Relaxed structures: Au(111) on Ti-ended CaTiO3(010) (orthorhombic perovskite structure)

The metal film is strained to fit the substrate, and the learned potential PET-MAD placed it. DFT then relaxed the substrate's upper half and the film's two nearest planes, with the rest of the film rigid.

The interface (60 Au, 32 Ca, 96 O and 32 Ti atoms), relaxed in r2SCAN+rVV10:
220
Lattice="10.701 0 0 0 10.8694 0 0 0 34.1445" pbc="T T F"
O 3.022 2.584 5.5
O 8.372 2.584 5.5
O 5.005 5.302 5.5
O 10.356 5.302 5.5
O 3.022 8.019 5.5
O 8.372 8.019 5.5
O 5.005 10.736 5.5
O 10.356 10.736 5.5
Ca 2.761 0.269 5.69
Ca 8.112 0.269 5.69
Ca 5.267 2.986 5.691
Ca 10.617 2.986 5.691
Ca 2.761 5.704 5.69
Ca 8.112 5.704 5.69
Ca 5.267 8.421 5.691
Ca 10.617 8.421 5.691
O 1.079 1.613 7.121
O 6.429 1.613 7.121
O 1.599 4.331 7.121
O 6.949 4.331 7.121
O 1.079 7.048 7.121
O 6.429 7.048 7.121
O 1.599 9.766 7.121
O 6.949 9.766 7.121
Ti 0.002 0.054 7.351
Ti 5.352 0.054 7.351
Ti 2.675 2.772 7.351
Ti 8.026 2.772 7.351
Ti 0.002 5.489 7.351
Ti 5.352 5.489 7.351
Ti 2.675 8.206 7.351
Ti 8.026 8.206 7.351
O 3.757 1.084 7.67
O 9.107 1.084 7.67
O 4.271 3.801 7.67
O 9.622 3.801 7.67
O 3.757 6.518 7.67
O 9.107 6.518 7.67
O 4.271 9.235 7.67
O 9.622 9.235 7.67
O 0.398 0.097 9.313
O 5.749 0.097 9.313
Ca 5.316 2.488 9.345
Ca 10.667 2.488 9.345
O 2.278 2.814 9.313
O 7.628 2.814 9.313
Ca 2.71 5.206 9.345
Ca 8.061 5.206 9.345
O 0.398 5.531 9.313
O 5.749 5.531 9.313
Ca 5.316 7.923 9.345
Ca 10.667 7.923 9.345
O 2.278 8.249 9.313
O 7.628 8.249 9.313
Ca 2.71 10.64 9.345
Ca 8.061 10.64 9.345
O 3.794 1.139 10.911
O 9.144 1.139 10.911
O 4.232 3.857 10.911
O 9.583 3.857 10.911
O 3.794 6.574 10.911
O 9.144 6.574 10.911
O 4.232 9.291 10.911
O 9.583 9.291 10.911
Ti 2.67 2.702 11.201
Ti 8.021 2.702 11.201
Ti 0.005 5.419 11.201
Ti 5.355 5.419 11.201
Ti 2.67 8.137 11.201
Ti 8.021 8.137 11.201
Ti 0.005 10.854 11.201
Ti 5.355 10.854 11.201
O 1.117 1.579 11.523
O 6.468 1.579 11.523
O 1.558 4.296 11.523
O 6.908 4.296 11.523
O 1.117 7.013 11.523
O 6.468 7.013 11.523
O 1.558 9.731 11.523
O 6.908 9.731 11.523
Ca 2.618 0.236 13.135
Ca 7.973 0.234 13.134
O 3.099 2.61 13.121
O 8.44 2.61 13.122
Ca 0.049 2.949 13.13
Ca 5.404 2.946 13.135
O 4.928 5.326 13.124
O 10.274 5.324 13.119
Ca 2.62 5.66 13.132
Ca 7.968 5.667 13.133
O 3.098 8.034 13.119
O 8.445 8.043 13.124
Ca 0.053 8.387 13.133
Ca 5.405 8.383 13.133
O 4.927 10.761 13.12
O 10.277 10.758 13.12
O 1.127 1.548 14.682
O 6.471 1.547 14.711
O 1.546 4.266 14.697
O 6.896 4.269 14.692
O 1.121 6.982 14.699
O 6.47 6.983 14.704
O 1.546 9.696 14.704
O 6.9 9.7 14.691
Ti 5.331 0.042 14.989
Ti 10.683 0.06 14.998
Ti 2.688 2.766 14.999
Ti 8.038 2.769 14.996
Ti 5.33 5.477 14.992
Ti 10.678 5.48 14.99
Ti 2.692 8.194 14.985
Ti 8.043 8.201 14.992
O 3.796 1.118 15.341
O 9.138 1.129 15.334
O 4.231 3.838 15.341
O 9.574 3.841 15.337
O 3.795 6.548 15.344
O 9.137 6.561 15.336
O 4.232 9.267 15.324
O 9.571 9.279 15.349
O 5.77 0.043 16.927
O 0.428 0.124 16.909
O 2.243 2.8 16.918
O 7.581 2.835 16.924
O 0.4 5.51 16.911
O 5.788 5.528 16.946
O 2.282 8.223 16.913
O 7.57 8.237 16.937
Ca 5.268 2.49 17.009
Ca 10.623 2.535 17.033
Ca 2.721 5.228 17.019
Ca 8.096 5.245 17.011
Ca 5.261 7.938 16.996
Ca 10.656 7.951 17.001
Ca 2.744 10.645 16.997
Ca 8.098 10.669 17.003
O 3.837 1.23 18.498
O 9.196 1.262 18.485
O 4.146 3.964 18.48
O 9.47 3.993 18.532
O 3.875 6.679 18.534
O 9.227 6.709 18.494
O 4.185 9.38 18.535
O 9.517 9.411 18.472
Ti 7.946 2.608 18.742
Ti 0.049 5.346 18.741
Ti 5.376 5.324 18.747
Ti 2.609 8.054 18.744
Ti 7.988 8.071 18.735
Ti 0.07 10.771 18.739
Ti 5.413 10.764 18.748
Ti 2.609 2.604 18.75
O 6.466 1.557 19.025
O 1.513 4.307 19.032
O 1.143 7.017 19.021
O 1.55 9.744 18.991
O 1.103 1.61 19.087
O 6.538 6.982 19.132
O 6.915 9.731 19.123
O 6.821 4.249 19.152
Au 0.51 2.343 21.448
Au 9.164 4.641 21.44
Au 6.81 6.868 21.422
Au 4.557 9.021 21.449
Au 7.552 9.805 21.427
Au 2.586 0.27 21.494
Au 5.373 1.007 21.483
Au 8.394 1.794 21.524
Au 3.386 3.177 21.488
Au 6.255 3.899 21.464
Au 1.249 5.271 21.502
Au 4.004 6.1 21.454
Au 9.66 7.548 21.454
Au 10.378 10.395 21.54
Au 1.811 8.216 21.551
Au 7.097 0.499 23.742
Au 10.696 4.069 23.747
Au 5.674 5.585 23.714
Au 8.465 6.285 23.706
Au 6.335 8.482 23.704
Au 9.983 1.21 23.794
Au 2.138 1.944 23.758
Au 5.028 2.707 23.762
Au 7.837 3.42 23.755
Au 2.846 4.833 23.778
Au 0.612 6.961 23.756
Au 3.506 7.722 23.77
Au 9.152 9.163 23.753
Au 1.357 9.898 23.782
Au 4.252 10.646 23.777
Au 0.89 0.695 26.016
Au 3.744 1.42 26.016
Au 6.598 2.144 26.016
Au 9.451 2.869 26.016
Au 1.604 3.594 26.016
Au 4.457 4.318 26.016
Au 7.311 5.043 26.016
Au 10.165 5.768 26.016
Au 2.317 6.492 26.016
Au 5.171 7.217 26.016
Au 8.024 7.941 26.016
Au 0.177 8.666 26.016
Au 3.031 9.391 26.016
Au 5.884 10.115 26.016
Au 8.738 10.84 26.016
Au 2.555 0.212 28.383
Au 5.409 0.937 28.383
Au 8.262 1.661 28.383
Au 0.415 2.386 28.383
Au 3.268 3.111 28.383
Au 6.122 3.835 28.383
Au 8.976 4.56 28.383
Au 1.128 5.284 28.383
Au 3.982 6.009 28.383
Au 6.835 6.734 28.383
Au 9.689 7.458 28.383
Au 1.842 8.183 28.383
Au 4.695 8.908 28.383
Au 7.549 9.632 28.383
Au 10.402 10.357 28.383

The strained film alone (60 Au atoms), relaxed in r2SCAN+rVV10:
60
Lattice="10.701 0 0 0 10.8694 0 0 0 34.1445" pbc="T T F"
Au 2.615 0.286 21.479
Au 5.459 1.036 21.48
Au 8.326 1.746 21.486
Au 0.48 2.418 21.472
Au 3.347 3.186 21.476
Au 6.206 3.923 21.475
Au 9.07 4.633 21.478
Au 1.198 5.333 21.481
Au 4.02 6.097 21.48
Au 6.871 6.814 21.477
Au 9.728 7.531 21.48
Au 1.877 8.258 21.486
Au 4.704 9.015 21.479
Au 7.562 9.711 21.476
Au 10.417 10.422 21.485
Au 7.101 0.495 23.759
Au 9.961 1.209 23.766
Au 2.12 1.94 23.758
Au 4.976 2.677 23.763
Au 7.825 3.393 23.758
Au 10.681 4.097 23.758
Au 2.827 4.834 23.761
Au 5.671 5.566 23.758
Au 8.519 6.28 23.759
Au 0.67 7.003 23.755
Au 3.519 7.737 23.763
Au 6.367 8.464 23.756
Au 9.22 9.178 23.759
Au 1.379 9.91 23.757
Au 4.245 10.647 23.767
Au 0.89 0.695 26.016
Au 3.744 1.42 26.016
Au 6.598 2.144 26.016
Au 9.451 2.869 26.016
Au 1.604 3.594 26.016
Au 4.457 4.318 26.016
Au 7.311 5.043 26.016
Au 10.165 5.768 26.016
Au 2.317 6.492 26.016
Au 5.171 7.217 26.016
Au 8.024 7.941 26.016
Au 0.177 8.666 26.016
Au 3.031 9.391 26.016
Au 5.884 10.115 26.016
Au 8.738 10.84 26.016
Au 2.555 0.212 28.383
Au 5.409 0.937 28.383
Au 8.262 1.661 28.383
Au 0.415 2.386 28.383
Au 3.268 3.111 28.383
Au 6.122 3.835 28.383
Au 8.976 4.56 28.383
Au 1.128 5.284 28.383
Au 3.982 6.009 28.383
Au 6.835 6.734 28.383
Au 9.689 7.458 28.383
Au 1.842 8.183 28.383
Au 4.695 8.908 28.383
Au 7.549 9.632 28.383
Au 10.402 10.357 28.383

The substrate's slab alone (32 Ca, 96 O and 32 Ti atoms), relaxed in r2SCAN+rVV10:
160
Lattice="10.701 0 0 0 10.8694 0 0 0 34.1445" pbc="T T F"
O 3.022 2.584 5.5
O 8.372 2.584 5.5
O 5.005 5.302 5.5
O 10.356 5.302 5.5
O 3.022 8.019 5.5
O 8.372 8.019 5.5
O 5.005 10.736 5.5
O 10.356 10.736 5.5
Ca 2.761 0.269 5.69
Ca 8.112 0.269 5.69
Ca 5.267 2.986 5.691
Ca 10.617 2.986 5.691
Ca 2.761 5.704 5.69
Ca 8.112 5.704 5.69
Ca 5.267 8.421 5.691
Ca 10.617 8.421 5.691
O 1.079 1.613 7.121
O 6.429 1.613 7.121
O 1.599 4.331 7.121
O 6.949 4.331 7.121
O 1.079 7.048 7.121
O 6.429 7.048 7.121
O 1.599 9.766 7.121
O 6.949 9.766 7.121
Ti 0.002 0.054 7.351
Ti 5.352 0.054 7.351
Ti 2.675 2.772 7.351
Ti 8.026 2.772 7.351
Ti 0.002 5.489 7.351
Ti 5.352 5.489 7.351
Ti 2.675 8.206 7.351
Ti 8.026 8.206 7.351
O 3.757 1.084 7.67
O 9.107 1.084 7.67
O 4.271 3.801 7.67
O 9.622 3.801 7.67
O 3.757 6.518 7.67
O 9.107 6.518 7.67
O 4.271 9.235 7.67
O 9.622 9.235 7.67
O 0.398 0.097 9.313
O 5.749 0.097 9.313
Ca 5.316 2.488 9.345
Ca 10.667 2.488 9.345
O 2.278 2.814 9.313
O 7.628 2.814 9.313
Ca 2.71 5.206 9.345
Ca 8.061 5.206 9.345
O 0.398 5.531 9.313
O 5.749 5.531 9.313
Ca 5.316 7.923 9.345
Ca 10.667 7.923 9.345
O 2.278 8.249 9.313
O 7.628 8.249 9.313
Ca 2.71 10.64 9.345
Ca 8.061 10.64 9.345
O 3.794 1.139 10.911
O 9.144 1.139 10.911
O 4.232 3.857 10.911
O 9.583 3.857 10.911
O 3.794 6.574 10.911
O 9.144 6.574 10.911
O 4.232 9.291 10.911
O 9.583 9.291 10.911
Ti 2.67 2.702 11.201
Ti 8.021 2.702 11.201
Ti 0.005 5.419 11.201
Ti 5.355 5.419 11.201
Ti 2.67 8.137 11.201
Ti 8.021 8.137 11.201
Ti 0.005 10.854 11.201
Ti 5.355 10.854 11.201
O 1.117 1.579 11.523
O 6.468 1.579 11.523
O 1.558 4.296 11.523
O 6.908 4.296 11.523
O 1.117 7.013 11.523
O 6.468 7.013 11.523
O 1.558 9.731 11.523
O 6.908 9.731 11.523
Ca 2.619 0.235 13.14
Ca 7.97 0.235 13.14
O 3.101 2.604 13.118
O 8.451 2.604 13.118
Ca 0.055 2.952 13.139
Ca 5.405 2.952 13.139
O 4.923 5.322 13.118
O 10.274 5.322 13.118
Ca 2.619 5.67 13.14
Ca 7.97 5.67 13.14
O 3.101 8.039 13.118
O 8.451 8.039 13.118
Ca 0.055 8.387 13.139
Ca 5.405 8.387 13.139
O 4.923 10.756 13.118
O 10.274 10.756 13.118
O 1.13 1.533 14.683
O 6.48 1.533 14.683
O 1.543 4.25 14.683
O 6.893 4.25 14.683
O 1.13 6.967 14.683
O 6.48 6.967 14.683
O 1.543 9.685 14.683
O 6.893 9.685 14.683
Ti 5.329 0.068 14.989
Ti 10.679 0.068 14.989
Ti 2.694 2.785 14.989
Ti 8.044 2.785 14.989
Ti 5.329 5.502 14.989
Ti 10.679 5.502 14.989
Ti 2.694 8.22 14.989
Ti 8.044 8.22 14.989
O 3.797 1.116 15.343
O 9.148 1.116 15.343
O 4.226 3.834 15.343
O 9.576 3.834 15.343
O 3.797 6.551 15.343
O 9.148 6.551 15.343
O 4.226 9.268 15.343
O 9.576 9.268 15.343
O 0.432 0.071 16.919
O 5.783 0.071 16.919
O 2.24 2.788 16.919
O 7.591 2.788 16.919
O 0.432 5.506 16.919
O 5.783 5.506 16.919
O 2.24 8.223 16.919
O 7.591 8.223 16.919
Ca 5.258 2.539 17.064
Ca 10.608 2.539 17.064
Ca 2.764 5.256 17.064
Ca 8.115 5.256 17.064
Ca 5.258 7.974 17.064
Ca 10.608 7.974 17.064
Ca 2.764 10.691 17.064
Ca 8.115 10.691 17.064
O 3.883 1.285 18.558
O 9.233 1.285 18.558
O 4.139 4.002 18.558
O 9.49 4.002 18.558
O 3.883 6.719 18.558
O 9.233 6.719 18.558
O 4.139 9.437 18.558
O 9.49 9.437 18.558
Ti 2.574 2.629 18.724
Ti 7.925 2.629 18.724
Ti 0.097 5.346 18.724
Ti 5.448 5.346 18.724
Ti 2.574 8.063 18.724
Ti 7.925 8.063 18.724
Ti 0.097 10.781 18.724
Ti 5.448 10.781 18.724
O 1.166 1.545 19.089
O 6.516 1.545 19.089
O 1.506 4.263 19.089
O 6.856 4.263 19.089
O 1.166 6.98 19.089
O 6.516 6.98 19.089
O 1.506 9.697 19.089
O 6.856 9.697 19.089

The strained film alone (60 Au atoms), relaxed in r2SCAN+rVV10:
60
Lattice="10.701 0 0 0 10.8694 0 0 0 34.1445" pbc="T T F"
Au 2.586 0.346 21.566
Au 5.44 1.07 21.566
Au 8.293 1.795 21.566
Au 0.446 2.519 21.566
Au 3.299 3.244 21.566
Au 6.153 3.969 21.566
Au 9.007 4.693 21.566
Au 1.159 5.418 21.566
Au 4.013 6.143 21.566
Au 6.866 6.867 21.566
Au 9.72 7.592 21.566
Au 1.873 8.316 21.566
Au 4.726 9.041 21.566
Au 7.58 9.766 21.566
Au 10.433 10.49 21.566
Au 7.082 0.546 23.846
Au 9.936 1.27 23.846
Au 2.088 1.995 23.846
Au 4.942 2.72 23.846
Au 7.796 3.444 23.846
Au 10.649 4.169 23.846
Au 2.802 4.893 23.846
Au 5.655 5.618 23.846
Au 8.509 6.343 23.846
Au 0.662 7.067 23.846
Au 3.515 7.792 23.846
Au 6.369 8.517 23.846
Au 9.222 9.241 23.846
Au 1.375 9.966 23.846
Au 4.229 10.69 23.846
Au 8.73 0.03 26.1
Au 0.883 0.754 26.1
Au 3.737 1.479 26.1
Au 6.59 2.204 26.1
Au 9.444 2.928 26.1
Au 1.596 3.653 26.1
Au 4.45 4.377 26.1
Au 7.304 5.102 26.1
Au 10.157 5.827 26.1
Au 2.31 6.551 26.1
Au 5.163 7.276 26.1
Au 8.017 8.001 26.1
Au 0.17 8.725 26.1
Au 3.023 9.45 26.1
Au 5.877 10.175 26.1
Au 2.548 0.271 28.467
Au 5.401 0.996 28.467
Au 8.255 1.721 28.467
Au 0.408 2.445 28.467
Au 3.261 3.17 28.467
Au 6.115 3.894 28.467
Au 8.968 4.619 28.467
Au 1.121 5.344 28.467
Au 3.975 6.068 28.467
Au 6.828 6.793 28.467
Au 9.682 7.518 28.467
Au 1.834 8.242 28.467
Au 4.688 8.967 28.467
Au 7.541 9.691 28.467
Au 10.395 10.416 28.467
